Relaxed point defects in Zn3TeSe2 (P3m1)

Each is one defect in a periodic cell, named by the atoms that it adds and removes. Nearby atoms may have rearranged, and its site needn't be the most stable one. Unless it was free, the lattice is the bulk crystal's, which may come from another functional.

One interstitial Se atom (Se29Te14Zn42, charge -2), loosely relaxed in r2SCAN:
85
Lattice="8.2333 7.1303 0 10.2917 -3.5651 0 4.1167 0 -20.1372" pbc="T T T"
Zn 11.779 0.204 -20.116
Zn 14.621 2.938 -20.056
Zn 10.733 3.919 -20.102
Te 4.096 0.04 -17.508
Te 8.214 -0.044 -17.51
Te 12.325 -0.01 -17.48
Te 16.543 -0.011 -17.509
Te 10.327 3.584 -17.468
Te 18.543 3.56 -17.488
Te 14.46 3.518 -17.446
Zn 10.284 -1.188 -16.484
Zn 14.439 -1.155 -16.538
Zn 16.518 2.349 -16.462
Zn 8.267 2.352 -16.523
Zn 12.371 2.367 -16.496
Zn 14.391 5.942 -16.537
Zn 10.311 5.953 -16.481
Te 14.41 -1.177 -13.88
Te 8.244 2.362 -13.872
Te 14.393 5.933 -13.878
Te 10.281 -1.195 -13.846
Te 12.355 2.367 -13.842
Te 16.484 2.365 -13.828
Te 10.291 5.941 -13.843
Zn 12.357 -2.368 -12.87
Zn 6.174 1.192 -12.882
Zn 10.293 1.191 -12.851
Zn 16.454 4.759 -12.86
Zn 14.417 1.187 -12.846
Zn 8.246 4.733 -12.849
Zn 12.349 4.752 -12.849
Se 12.346 -2.374 -10.422
Se 6.171 1.185 -10.427
Se 10.283 1.187 -10.406
Se 14.407 1.18 -10.401
Se 8.232 4.74 -10.404
Se 12.342 4.751 -10.403
Se 16.459 4.754 -10.411
Zn 14.405 3.564 -9.651
Zn 18.525 3.563 -9.657
Zn 4.111 0.007 -9.647
Zn 8.229 0.006 -9.63
Zn 12.339 0.005 -9.646
Zn 6.175 3.559 -9.627
Zn 10.289 3.562 -9.625
Se 4.104 0.014 -7.21
Se 8.22 0.004 -7.188
Se 12.327 0.002 -7.209
Se 6.169 3.563 -7.188
Se 10.282 3.559 -7.186
Se 14.396 3.568 -7.216
Se 18.525 3.558 -7.217
Zn 6.157 -1.183 -6.43
Zn 10.276 -1.198 -6.415
Zn 4.096 2.402 -6.416
Zn 12.347 2.38 -6.417
Zn 16.458 2.388 -6.437
Zn 10.297 5.941 -6.413
Zn 8.223 2.384 -6.323
Se 6.124 -1.195 -4.007
Se 10.265 -1.217 -3.996
Se 12.362 2.347 -3.997
Se 4.071 2.407 -3.997
Se 16.466 2.412 -4.018
Se 10.307 5.945 -3.99
Se 8.217 2.378 -3.908
Zn 8.187 -2.348 -3.227
Zn 2.041 1.19 -3.161
Zn 14.443 1.213 -3.214
Zn 12.329 4.71 -3.215
Zn 6.092 1.169 -3.097
Zn 10.333 1.154 -3.071
Zn 8.219 4.827 -3.079
Se 8.014 -2.097 -0.788
Se 10.901 0.706 -0.783
Se 5.487 0.99 -0.79
Se 14.768 1.252 -0.78
Se 12.247 4.434 -0.774
Se 8.315 5.462 -0.775
Se 2.032 1.167 -0.718
Se 8.308 2.382 -0.571
Zn 3.746 -0.413 -0.053
Zn 12.962 -0.138 -0.056
Zn 10.086 -3.03 -0.037
Zn 14.423 3.565 -0.021

One interstitial Se atom (Se29Te14Zn42, charge -1, atomic moments summing to 0.7 μB), relaxed in r2SCAN:
85
Lattice="8.2333 7.1303 0 10.2917 -3.5651 0 4.1167 0 -20.1372" pbc="T T T"
Zn 14.325 -3.165 -20.079
Zn 8.101 -0.257 -20.118
Zn 16.773 -0.215 -20.087
Zn 10.253 3.532 -20.105
Zn 14.813 3.109 -19.97
Te 4.164 0.017 -17.47
Te 8.274 -0.023 -17.477
Te 12.391 0.02 -17.524
Te 18.587 3.558 -17.494
Te 16.549 -0.029 -17.447
Te 14.533 3.529 -17.377
Te 10.334 3.568 -17.449
Zn 10.361 -1.182 -16.509
Zn 14.438 -1.162 -16.491
Zn 12.411 2.372 -16.49
Zn 14.462 5.95 -16.481
Zn 10.343 5.952 -16.483
Zn 16.586 2.349 -16.408
Zn 8.301 2.358 -16.447
Te 10.309 -1.196 -13.875
Te 14.423 -1.189 -13.856
Te 12.375 2.366 -13.853
Te 10.312 5.932 -13.856
Te 14.422 5.929 -13.852
Te 8.257 2.347 -13.828
Te 16.514 2.355 -13.797
Zn 12.362 -2.381 -12.863
Zn 12.364 4.745 -12.856
Zn 16.492 4.76 -12.854
Zn 6.183 1.181 -12.845
Zn 10.328 1.174 -12.845
Zn 14.427 1.186 -12.842
Zn 8.282 4.727 -12.826
Se 12.345 -2.391 -10.42
Se 6.169 1.169 -10.402
Se 10.288 1.171 -10.404
Se 14.401 1.17 -10.402
Se 8.231 4.735 -10.392
Se 12.328 4.745 -10.416
Se 16.462 4.744 -10.411
Zn 14.39 3.563 -9.681
Zn 18.525 3.559 -9.654
Zn 4.107 -0.007 -9.641
Zn 8.233 -0.01 -9.635
Zn 12.34 -0.016 -9.65
Zn 6.17 3.547 -9.638
Zn 10.282 3.549 -9.634
Se 4.081 -0.016 -7.199
Se 8.204 -0.023 -7.189
Se 12.309 -0.02 -7.205
Se 6.144 3.544 -7.195
Se 10.251 3.543 -7.19
Se 18.499 3.539 -7.21
Se 14.342 3.569 -7.246
Zn 16.392 2.388 -6.504
Zn 6.139 -1.201 -6.427
Zn 10.259 -1.219 -6.426
Zn 4.076 2.371 -6.44
Zn 8.198 2.352 -6.377
Zn 12.313 2.362 -6.445
Zn 10.266 5.918 -6.419
Se 16.368 2.416 -4.096
Se 6.131 -1.197 -3.988
Se 10.258 -1.224 -3.991
Se 12.322 2.35 -4.006
Se 4.061 2.378 -4.001
Se 10.272 5.913 -3.974
Se 8.199 2.374 -3.944
Zn 8.19 -2.378 -3.184
Zn 2.025 1.167 -3.216
Zn 6.102 1.183 -3.184
Zn 10.298 1.158 -3.162
Zn 14.391 1.189 -3.224
Zn 12.33 4.715 -3.23
Zn 8.155 4.821 -3.234
Se 7.61 5.477 -0.985
Se 10.655 0.797 -0.769
Se 2.097 1.069 -0.76
Se 5.808 1.08 -0.778
Se 14.435 1.198 -0.767
Se 12.378 4.57 -0.772
Se 8.135 -2.082 -0.746
Se 8.455 2.906 -0.518
Zn 8.151 0.389 -0.065
Zn 14.52 3.58 -0.016

One interstitial Te atom (Se28Te15Zn42, charge -2), loosely relaxed in r2SCAN:
85
Lattice="8.2333 7.1303 0 10.2917 -3.5651 0 4.1167 0 -20.1372" pbc="T T T"
Zn 8.316 0.008 -20.055
Zn 10.327 3.583 -20.104
Zn 14.444 3.565 -20.13
Zn 18.573 3.596 -20.079
Te 4.16 -0.008 -17.554
Te 12.278 0.081 -17.61
Te 16.6 0.064 -17.599
Te 10.322 3.609 -17.46
Te 14.449 3.552 -17.501
Te 8.31 0.013 -17.41
Te 18.574 3.608 -17.441
Zn 14.437 -1.065 -16.924
Zn 12.382 2.406 -16.453
Zn 16.515 2.395 -16.456
Zn 14.451 5.938 -16.506
Zn 8.275 2.408 -16.413
Zn 10.346 5.998 -16.426
Zn 10.375 -1.167 -16.335
Te 14.366 -1.063 -14.408
Te 14.487 5.878 -13.915
Te 8.255 2.385 -13.796
Te 12.35 2.394 -13.847
Te 16.494 2.38 -13.848
Te 10.352 5.999 -13.82
Te 10.486 -1.265 -13.731
Zn 6.027 1.224 -13.273
Zn 14.424 1.09 -12.949
Zn 10.315 1.135 -12.828
Zn 8.283 4.806 -12.818
Zn 12.393 4.783 -12.822
Zn 16.576 4.777 -12.829
Zn 12.792 -2.391 -12.588
Se 4.631 1.357 -11.379
Se 14.38 1.22 -10.465
Se 10.429 1.163 -10.393
Se 12.269 4.744 -10.386
Se 16.368 4.676 -10.389
Se 8.256 4.808 -10.387
Se 11.98 -2.387 -10.168
Zn 3.891 -0.014 -9.57
Zn 12.408 -0.048 -9.6
Zn 10.254 3.518 -9.623
Zn 14.282 3.553 -9.642
Zn 16.431 0.277 -9.512
Zn 18.319 3.509 -9.47
Zn 8.657 -0.263 -9.424
Te 6.833 1.437 -9.091
Se 10.27 3.492 -7.176
Se 14.303 3.635 -7.175
Se 4.077 -0.012 -7.103
Se 12.385 -0.011 -7.128
Se 18.547 3.417 -7.029
Se 6.029 3.907 -6.991
Se 8.536 -0.388 -6.923
Zn 8.087 2.232 -6.884
Zn 6.228 -1.145 -6.453
Zn 4.162 2.438 -6.431
Zn 12.32 2.361 -6.407
Zn 10.336 5.838 -6.374
Zn 16.336 2.599 -6.261
Zn 10.557 -1.421 -6.236
Se 8.233 2.358 -4.154
Se 6.208 -1.17 -3.947
Se 4.143 2.39 -3.946
Se 12.367 2.384 -3.938
Se 10.335 5.904 -3.904
Se 10.412 -1.227 -3.801
Se 16.485 2.443 -3.835
Zn 6.231 1.237 -3.267
Zn 10.259 1.221 -3.275
Zn 8.253 4.679 -3.274
Zn 8.272 -2.314 -3.159
Zn 14.438 1.21 -3.208
Zn 12.412 4.765 -3.183
Zn 2.173 1.146 -3.128
Se 6.183 1.231 -0.8
Se 10.318 1.207 -0.796
Se 14.463 1.228 -0.751
Se 8.267 4.718 -0.793
Se 8.273 -2.347 -0.705
Se 2.135 1.17 -0.681
Se 12.398 4.763 -0.714
Zn 12.41 0.034 -0.065
Zn 8.233 0.064 -0.065
Zn 8.277 7.096 -0.029

One interstitial Te atom (Se28Te15Zn42, charge -1, atomic moments summing to 0.6 μB), loosely relaxed in r2SCAN:
85
Lattice="8.2333 7.1303 0 10.2917 -3.5651 0 4.1167 0 -20.1372" pbc="T T T"
Zn 8.285 0.008 -20.079
Zn 10.317 3.581 -20.1
Zn 14.446 3.562 -20.133
Zn 18.567 3.592 -20.088
Te 12.272 0.075 -17.594
Te 4.149 -0.02 -17.535
Te 16.564 0.039 -17.55
Te 14.453 3.539 -17.508
Te 10.33 3.601 -17.456
Te 8.292 0.017 -17.44
Te 18.568 3.59 -17.449
Zn 14.394 -1.104 -16.863
Zn 12.392 2.404 -16.451
Zn 16.513 2.39 -16.458
Zn 14.454 5.922 -16.539
Zn 10.343 -1.176 -16.388
Zn 8.284 2.404 -16.433
Zn 10.336 5.986 -16.424
Te 14.343 -1.064 -14.32
Te 14.482 5.856 -13.946
Te 10.432 -1.238 -13.777
Te 8.279 2.389 -13.81
Te 12.386 2.39 -13.838
Te 16.51 2.377 -13.844
Te 10.362 5.992 -13.81
Zn 6.073 1.196 -13.334
Zn 14.457 1.122 -12.896
Zn 10.343 1.153 -12.842
Zn 8.289 4.799 -12.824
Zn 12.406 4.778 -12.823
Zn 16.561 4.771 -12.842
Zn 12.657 -2.342 -12.679
Se 4.748 1.335 -11.381
Se 10.46 1.177 -10.399
Se 14.45 1.209 -10.422
Se 12.309 4.713 -10.383
Se 16.404 4.692 -10.399
Se 8.299 4.82 -10.384
Se 12.044 -2.365 -10.25
Zn 3.865 -0.074 -9.608
Zn 12.452 -0.029 -9.6
Zn 10.278 3.524 -9.618
Zn 14.341 3.552 -9.622
Zn 8.656 -0.214 -9.517
Zn 16.54 0.272 -9.488
Zn 18.366 3.544 -9.509
Te 6.667 1.313 -9.311
Se 10.271 3.511 -7.172
Se 14.363 3.61 -7.162
Se 4.05 -0.033 -7.128
Se 12.397 -0.001 -7.138
Se 18.524 3.5 -7.064
Se 8.455 -0.2 -6.987
Se 6.126 3.782 -6.988
Zn 8.152 2.296 -6.586
Zn 6.202 -1.146 -6.447
Zn 4.151 2.391 -6.419
Zn 12.342 2.374 -6.403
Zn 10.287 5.871 -6.361
Zn 10.476 -1.309 -6.267
Zn 16.398 2.524 -6.262
Se 6.19 -1.179 -3.96
Se 8.24 2.368 -4.03
Se 4.131 2.376 -3.948
Se 12.369 2.384 -3.942
Se 10.307 5.919 -3.904
Se 10.371 -1.21 -3.836
Se 16.474 2.429 -3.839
Zn 8.251 -2.323 -3.159
Zn 6.202 1.21 -3.235
Zn 10.294 1.211 -3.227
Zn 14.425 1.194 -3.194
Zn 8.241 4.719 -3.212
Zn 12.382 4.764 -3.183
Zn 2.128 1.163 -3.136
Se 6.172 1.222 -0.781
Se 10.32 1.197 -0.767
Se 8.26 4.727 -0.754
Se 8.263 -2.349 -0.713
Se 2.105 1.178 -0.692
Se 14.45 1.219 -0.739
Se 12.39 4.761 -0.721
Zn 8.229 0.056 -0.055
Zn 12.402 0.025 -0.025
Zn 8.261 7.11 -0.014

One interstitial Zn atom (Se28Te14Zn43, charge +2), relaxed in r2SCAN:
85
Lattice="8.2333 7.1303 0 10.2917 -3.5651 0 4.1167 0 -20.1372" pbc="T T T"
Te 4.113 0.001 -17.543
Te 8.243 0.017 -17.513
Te 12.323 -0.004 -17.512
Te 16.488 0.007 -17.517
Te 10.306 3.539 -17.511
Te 14.399 3.541 -17.52
Te 18.511 3.58 -17.512
Zn 14.411 -1.101 -16.558
Zn 10.227 5.904 -16.557
Zn 14.472 5.904 -16.559
Zn 10.277 -1.186 -16.498
Zn 8.239 2.392 -16.507
Zn 12.364 2.365 -16.496
Zn 16.467 2.384 -16.531
Zn 4.109 0.005 -14.891
Te 10.289 -1.167 -13.873
Te 8.248 2.366 -13.88
Te 12.322 2.359 -13.87
Te 16.454 2.385 -13.886
Te 14.409 -1.119 -13.844
Te 10.24 5.907 -13.845
Te 14.45 5.909 -13.849
Zn 12.306 -2.342 -12.786
Zn 6.22 1.226 -12.789
Zn 10.282 1.193 -12.789
Zn 12.35 4.695 -12.781
Zn 14.393 1.379 -12.745
Zn 8.066 4.655 -12.749
Zn 16.628 4.684 -12.741
Se 12.348 -2.38 -10.381
Se 6.166 1.188 -10.384
Se 10.284 1.185 -10.382
Se 14.403 1.18 -10.366
Se 8.238 4.755 -10.37
Se 12.352 4.751 -10.379
Se 16.458 4.752 -10.364
Zn 4.112 -0.002 -9.604
Zn 8.23 0.016 -9.606
Zn 12.331 0 -9.602
Zn 6.18 3.564 -9.599
Zn 10.307 3.557 -9.607
Zn 14.398 3.56 -9.59
Zn 18.53 3.575 -9.593
Se 4.115 -0.003 -7.174
Se 8.229 0.001 -7.174
Se 12.348 -0.004 -7.169
Se 6.176 3.561 -7.17
Se 10.29 3.563 -7.175
Se 14.406 3.562 -7.162
Se 18.524 3.564 -7.164
Zn 6.177 -1.184 -6.418
Zn 10.286 -1.181 -6.415
Zn 4.121 2.379 -6.417
Zn 8.237 2.378 -6.415
Zn 12.347 2.377 -6.415
Zn 16.467 2.377 -6.416
Zn 10.292 5.94 -6.416
Se 6.169 -1.191 -3.968
Se 10.293 -1.189 -3.964
Se 4.122 2.377 -3.968
Se 8.236 2.371 -3.965
Se 12.349 2.373 -3.967
Se 16.466 2.376 -3.964
Se 10.291 5.941 -3.965
Zn 2.069 1.196 -3.25
Zn 8.23 -2.369 -3.249
Zn 6.179 1.189 -3.235
Zn 10.299 1.194 -3.234
Zn 14.406 1.194 -3.238
Zn 8.236 4.749 -3.249
Zn 12.348 4.749 -3.238
Se 8.225 -2.373 -0.769
Se 2.076 1.194 -0.769
Se 6.177 1.183 -0.765
Se 10.292 1.19 -0.765
Se 14.407 1.19 -0.767
Se 8.226 4.737 -0.769
Se 12.355 4.749 -0.77
Zn 18.534 3.571 -0.283
Zn 4.133 -0.013 -0.038
Zn 8.243 0.016 -0.036
Zn 12.349 0.019 -0.042
Zn 6.156 3.56 -0.036
Zn 10.307 3.57 -0.049
Zn 14.405 3.558 -0.035

Se in place of one Zn atom (Se29Te14Zn41, charge +2), relaxed in r2SCAN:
84
Lattice="8.2333 7.1303 0 10.2917 -3.5651 0 4.1167 0 -20.1372" pbc="T T T"
Te 4.138 -0.132 -17.559
Te 12.24 0.06 -17.586
Te 16.588 0.054 -17.586
Te 8.277 -0.009 -17.515
Te 18.515 3.537 -17.517
Te 10.262 3.581 -17.511
Te 14.381 3.576 -17.506
Se 14.415 -1.134 -16.524
Zn 10.264 -1.264 -16.403
Zn 8.274 2.313 -16.395
Zn 12.338 2.439 -16.426
Zn 16.433 2.446 -16.419
Zn 10.245 5.944 -16.404
Zn 14.495 5.942 -16.405
Te 10.291 -1.186 -13.826
Te 8.228 2.383 -13.823
Te 12.337 2.368 -13.844
Te 16.466 2.372 -13.836
Te 10.298 5.934 -13.827
Te 14.408 5.934 -13.826
Te 14.408 -1.189 -13.608
Zn 12.287 -2.414 -12.764
Zn 6.238 1.152 -12.756
Zn 10.287 1.197 -12.806
Zn 14.404 1.271 -12.772
Zn 12.353 4.743 -12.811
Zn 8.234 4.764 -12.808
Zn 16.47 4.75 -12.808
Se 12.34 -2.381 -10.356
Se 10.287 1.184 -10.389
Se 14.403 1.198 -10.362
Se 8.232 4.749 -10.39
Se 16.466 4.746 -10.39
Se 12.348 4.752 -10.393
Se 6.177 1.181 -10.35
Zn 4.111 -0.008 -9.614
Zn 8.244 -0.01 -9.615
Zn 12.342 0.01 -9.615
Zn 6.177 3.574 -9.62
Zn 10.296 3.566 -9.63
Zn 14.405 3.581 -9.614
Zn 18.514 3.558 -9.612
Se 4.116 -0.005 -7.173
Se 8.234 -0.002 -7.173
Se 12.349 -0.001 -7.173
Se 6.174 3.565 -7.178
Se 10.293 3.564 -7.185
Se 14.41 3.565 -7.174
Se 18.521 3.561 -7.171
Zn 6.178 -1.187 -6.434
Zn 10.293 -1.187 -6.438
Zn 4.12 2.381 -6.444
Zn 8.235 2.385 -6.446
Zn 12.354 2.381 -6.444
Zn 16.466 2.377 -6.433
Zn 10.29 5.941 -6.438
Se 6.177 -1.19 -3.97
Se 10.298 -1.185 -3.974
Se 4.119 2.378 -3.981
Se 8.235 2.378 -3.98
Se 12.354 2.377 -3.983
Se 16.466 2.376 -3.973
Se 10.292 5.942 -3.977
Zn 8.241 -2.373 -3.27
Zn 2.068 1.191 -3.273
Zn 6.178 1.196 -3.268
Zn 10.301 1.201 -3.274
Zn 14.409 1.192 -3.268
Zn 8.238 4.758 -3.265
Zn 12.349 4.756 -3.264
Se 8.225 -2.381 -0.781
Se 2.07 1.179 -0.783
Se 6.172 1.195 -0.779
Se 10.294 1.21 -0.784
Se 14.414 1.193 -0.781
Se 8.229 4.748 -0.78
Se 12.346 4.753 -0.781
Zn 8.248 0.007 -0.171
Zn 12.346 0.001 -0.18
Zn 10.293 -3.556 -0.143
Zn 4.13 -0.009 -0.052
Zn 6.179 3.572 -0.051
Zn 14.392 3.573 -0.05
Zn 10.293 3.593 -0.039

Se in place of one Zn atom (Se29Te14Zn41, charge +1, atomic moments summing to 0.6 μB), relaxed in r2SCAN:
84
Lattice="8.2333 7.1303 0 10.2917 -3.5651 0 4.1167 0 -20.1372" pbc="T T T"
Te 12.201 0.111 -17.638
Te 16.585 0.071 -17.615
Te 4.147 0.014 -17.525
Te 8.27 -0.007 -17.509
Te 10.224 3.635 -17.503
Te 14.384 3.573 -17.492
Te 18.538 3.585 -17.508
Zn 16.472 2.439 -16.47
Zn 12.285 2.462 -16.479
Zn 10.319 6.02 -16.461
Zn 14.433 5.969 -16.469
Zn 10.286 -1.218 -16.426
Zn 8.242 2.328 -16.428
Se 14.381 -0.651 -16.286
Te 12.355 2.338 -13.869
Te 16.461 2.335 -13.865
Te 10.298 5.908 -13.855
Te 14.415 5.905 -13.859
Te 10.299 -1.217 -13.834
Te 8.229 2.349 -13.838
Te 14.421 -1.262 -13.513
Zn 12.283 -2.462 -12.754
Zn 10.299 1.175 -12.832
Zn 14.412 1.204 -12.771
Zn 8.234 4.739 -12.84
Zn 12.36 4.721 -12.842
Zn 16.465 4.714 -12.842
Zn 6.268 1.095 -12.745
Se 10.293 1.174 -10.401
Se 8.23 4.739 -10.407
Se 12.343 4.743 -10.409
Se 16.463 4.738 -10.406
Se 12.323 -2.401 -10.338
Se 6.193 1.161 -10.333
Se 14.405 1.208 -10.349
Zn 4.109 -0.018 -9.624
Zn 8.257 -0.022 -9.615
Zn 12.348 0.002 -9.626
Zn 18.496 3.543 -9.614
Zn 6.175 3.566 -9.632
Zn 10.292 3.557 -9.642
Zn 14.402 3.586 -9.619
Se 4.119 -0.012 -7.178
Se 8.241 -0.011 -7.172
Se 12.349 -0.004 -7.18
Se 6.174 3.558 -7.186
Se 10.293 3.559 -7.194
Se 14.411 3.566 -7.176
Se 18.518 3.551 -7.17
Zn 6.182 -1.189 -6.427
Zn 10.296 -1.193 -6.434
Zn 4.12 2.376 -6.445
Zn 8.236 2.379 -6.448
Zn 12.355 2.379 -6.445
Zn 16.463 2.369 -6.431
Zn 10.293 5.936 -6.435
Se 6.177 -1.196 -3.97
Se 10.299 -1.195 -3.979
Se 4.117 2.374 -3.988
Se 8.238 2.372 -3.988
Se 12.354 2.376 -3.989
Se 16.467 2.367 -3.978
Se 10.293 5.927 -3.978
Zn 8.242 -2.383 -3.255
Zn 2.068 1.177 -3.26
Zn 6.176 1.195 -3.263
Zn 10.304 1.193 -3.267
Zn 14.409 1.191 -3.254
Zn 8.236 4.747 -3.241
Zn 12.352 4.749 -3.236
Se 8.233 -2.4 -0.786
Se 2.071 1.157 -0.793
Se 6.163 1.202 -0.79
Se 10.293 1.197 -0.794
Se 14.409 1.188 -0.784
Se 8.232 4.744 -0.773
Se 12.348 4.743 -0.767
Zn 8.234 -0.009 -0.182
Zn 12.344 -0.027 -0.17
Zn 4.132 -0.011 -0.029
Zn 6.18 3.577 -0.02
Zn 10.288 3.579 -0.009
Zn 14.403 3.569 -0.02
Zn 8.24 7.123 -0.035

Te in place of one Zn atom (Se28Te15Zn41, charge +2), loosely relaxed in r2SCAN:
84
Lattice="8.2333 7.1303 0 10.2917 -3.5651 0 4.1167 0 -20.1372" pbc="T T T"
Te 12.156 0.117 -17.644
Te 16.672 0.099 -17.635
Te 12.357 6.908 -17.612
Te 8.23 -0.005 -17.519
Te 14.403 3.546 -17.507
Te 10.269 3.582 -17.517
Te 18.535 3.576 -17.514
Te 14.406 -1.145 -16.471
Zn 10.228 -1.227 -16.409
Zn 8.29 2.311 -16.399
Zn 12.339 2.458 -16.424
Zn 16.471 2.46 -16.417
Zn 10.223 5.934 -16.401
Zn 14.485 5.907 -16.409
Te 10.295 -1.186 -13.829
Te 8.223 2.375 -13.825
Te 12.341 2.362 -13.841
Te 16.467 2.365 -13.834
Te 10.298 5.946 -13.823
Te 14.404 5.933 -13.828
Te 14.412 -1.197 -13.453
Zn 10.286 1.194 -12.806
Zn 12.351 4.741 -12.809
Zn 16.471 4.748 -12.815
Zn 8.237 4.759 -12.808
Zn 12.266 -2.419 -12.728
Zn 6.262 1.131 -12.722
Zn 14.403 1.289 -12.738
Se 10.292 1.183 -10.389
Se 8.23 4.745 -10.39
Se 16.465 4.748 -10.394
Se 12.344 4.752 -10.393
Se 12.321 -2.393 -10.323
Se 6.196 1.168 -10.319
Se 14.403 1.218 -10.331
Zn 4.111 -0.01 -9.611
Zn 8.26 -0.016 -9.599
Zn 12.342 0.008 -9.611
Zn 18.496 3.55 -9.599
Zn 6.177 3.572 -9.617
Zn 10.294 3.564 -9.629
Zn 14.405 3.598 -9.602
Se 4.116 -0.005 -7.171
Se 8.238 -0.007 -7.162
Se 12.347 0.002 -7.171
Se 6.174 3.564 -7.177
Se 10.292 3.564 -7.186
Se 14.411 3.572 -7.166
Se 18.517 3.557 -7.161
Zn 8.235 2.383 -6.451
Zn 6.178 -1.184 -6.43
Zn 10.295 -1.188 -6.435
Zn 4.118 2.382 -6.449
Zn 12.354 2.385 -6.446
Zn 16.463 2.375 -6.434
Zn 10.291 5.941 -6.44
Se 6.176 -1.187 -3.969
Se 10.299 -1.186 -3.974
Se 4.119 2.382 -3.989
Se 8.236 2.374 -3.988
Se 12.354 2.38 -3.987
Se 16.472 2.377 -3.977
Se 10.294 5.939 -3.98
Zn 8.24 -2.372 -3.276
Zn 2.071 1.19 -3.285
Zn 6.175 1.201 -3.277
Zn 10.302 1.203 -3.282
Zn 14.415 1.199 -3.284
Zn 8.241 4.749 -3.277
Zn 12.35 4.756 -3.266
Se 8.226 -2.38 -0.789
Se 2.071 1.18 -0.796
Se 6.157 1.202 -0.796
Se 10.297 1.206 -0.794
Se 14.427 1.203 -0.801
Se 8.235 4.736 -0.797
Se 12.347 4.752 -0.783
Zn 8.235 0.015 -0.21
Zn 12.361 0.005 -0.21
Zn 18.53 3.567 -0.187
Zn 4.127 -0.01 -0.054
Zn 6.181 3.573 -0.058
Zn 14.394 3.576 -0.05
Zn 10.297 3.588 -0.043

Te in place of one Zn atom (Se28Te15Zn41, charge +1, atomic moments summing to 0.6 μB), loosely relaxed in r2SCAN:
84
Lattice="8.2333 7.1303 0 10.2917 -3.5651 0 4.1167 0 -20.1372" pbc="T T T"
Te 12.113 0.122 -17.694
Te 16.668 0.075 -17.672
Te 4.134 0.05 -17.538
Te 8.211 -0.007 -17.514
Te 10.26 3.647 -17.513
Te 14.402 3.555 -17.498
Te 18.548 3.603 -17.518
Zn 8.297 2.329 -16.45
Zn 16.503 2.427 -16.489
Zn 12.299 2.451 -16.497
Zn 20.614 2.464 -16.475
Zn 14.381 5.955 -16.484
Zn 10.233 -1.207 -16.442
Te 14.369 -0.61 -16.163
Te 8.231 2.345 -13.853
Te 12.357 2.329 -13.878
Te 16.458 2.317 -13.872
Te 10.297 5.906 -13.862
Te 14.413 5.897 -13.868
Te 10.297 -1.218 -13.846
Te 14.43 -1.294 -13.301
Zn 16.465 4.704 -12.854
Zn 10.299 1.173 -12.836
Zn 8.236 4.731 -12.844
Zn 12.359 4.718 -12.844
Zn 12.234 -2.487 -12.716
Zn 6.325 1.059 -12.705
Zn 14.405 1.225 -12.734
Se 10.302 1.178 -10.406
Se 8.226 4.732 -10.411
Se 12.342 4.746 -10.411
Se 16.466 4.738 -10.412
Se 12.303 -2.407 -10.304
Se 6.22 1.146 -10.296
Se 14.406 1.228 -10.315
Zn 4.109 -0.016 -9.624
Zn 8.286 -0.03 -9.601
Zn 12.348 0.005 -9.62
Zn 18.485 3.532 -9.604
Zn 6.177 3.562 -9.626
Zn 10.291 3.559 -9.644
Zn 14.403 3.605 -9.607
Se 4.118 -0.01 -7.178
Se 8.247 -0.014 -7.163
Se 12.346 0 -7.175
Se 18.51 3.548 -7.165
Se 6.176 3.559 -7.182
Se 10.292 3.56 -7.198
Se 14.409 3.576 -7.168
Zn 4.118 2.379 -6.452
Zn 6.179 -1.183 -6.422
Zn 10.3 -1.195 -6.429
Zn 8.238 2.379 -6.449
Zn 12.354 2.385 -6.446
Zn 16.456 2.37 -6.429
Zn 10.291 5.937 -6.442
Se 6.176 -1.191 -3.968
Se 10.304 -1.195 -3.977
Se 4.113 2.375 -3.998
Se 8.239 2.374 -3.992
Se 12.354 2.377 -3.992
Se 16.468 2.366 -3.981
Se 10.293 5.927 -3.987
Zn 8.243 -2.383 -3.266
Zn 2.071 1.174 -3.263
Zn 6.173 1.202 -3.271
Zn 10.304 1.195 -3.27
Zn 14.412 1.191 -3.265
Zn 8.239 4.748 -3.247
Zn 12.35 4.751 -3.243
Se 8.232 -2.404 -0.802
Se 2.066 1.157 -0.798
Se 6.156 1.205 -0.806
Se 10.288 1.198 -0.801
Se 14.42 1.193 -0.8
Se 8.237 4.744 -0.781
Se 12.347 4.744 -0.776
Zn 8.228 -0.015 -0.21
Zn 12.349 -0.019 -0.208
Zn 4.13 -0.01 -0.035
Zn 6.186 3.576 -0.03
Zn 10.29 3.58 -0.015
Zn 14.402 3.57 -0.032
Zn 8.235 7.122 -0.045
